Relaxed crystal structures

InSbS4 (P2/m), relaxed in vdW-DF3-opt2:
{"group": "P2/m", "cell": {"a": 6.416, "b": 3.693, "c": 5.729, "beta": 89.39}, "sites": [["In", "1a", 0, 0, 0], ["Sb", "1e", 0.5, 0.5, 0], ["S", "2m", 0.3393, 0, 0.2614], ["S", "2n", 0.1805, 0.5, 0.7428]]}

GaSbS4 (P2/m), relaxed in vdW-DF3-opt2:
{"group": "P2/m", "cell": {"a": 6.159, "b": 3.577, "c": 5.736, "beta": 89.68}, "sites": [["Ga", "1a", 0, 0, 0], ["Sb", "1e", 0.5, 0.5, 0], ["S", "2m", 0.3266, 0, 0.2596], ["S", "2n", 0.1621, 0.5, 0.7543]]}

InSbSe4 (P2/m), relaxed in vdW-DF3-opt2:
{"group": "P2/m", "cell": {"a": 6.987, "b": 3.958, "c": 5.408, "beta": 95.6}, "sites": [["In", "1a", 0, 0, 0], ["Sb", "1e", 0.5, 0.5, 0], ["Se", "2m", 0.3416, 0, 0.2917], ["Se", "2n", 0.1472, 0.5, 0.6988]]}

InAsS4 (P2/m), relaxed in vdW-DF3-opt2:
{"group": "P2/m", "cell": {"a": 6.274, "b": 3.548, "c": 5.619, "beta": 88.16}, "sites": [["In", "1a", 0, 0, 0], ["As", "1e", 0.5, 0.5, 0], ["S", "2m", 0.343, 0, 0.2567], ["S", "2n", 0.1988, 0.5, 0.7375]]}

BiInS4 (P2/m), relaxed in vdW-DF3-opt2:
{"group": "P2/m", "cell": {"a": 7.241, "b": 4.043, "c": 5.199, "beta": 104.37}, "sites": [["In", "1a", 0, 0, 0], ["Bi", "1e", 0.5, 0.5, 0], ["S", "2m", 0.3391, 0, 0.2516], ["S", "2n", 0.0873, 0.5, 0.6927]]}

SnGeS4 (P2/m), relaxed in vdW-DF3-opt2:
{"group": "P2/m", "cell": {"a": 6.18, "b": 3.556, "c": 5.801, "beta": 90.17}, "sites": [["Ge", "1a", 0, 0, 0], ["Sn", "1e", 0.5, 0.5, 0], ["S", "2m", 0.3186, 0, 0.2526], ["S", "2n", 0.1529, 0.5, 0.7558]]}

SnS2 (P-3m1), relaxed in vdW-DF3-opt2:
{"group": "P-3m1", "cell": {"a": 3.683, "c": 5.829}, "sites": [["Sn", "1a", 0, 0, 0], ["S", "2d", "1/3", "2/3", 0.2542]]}
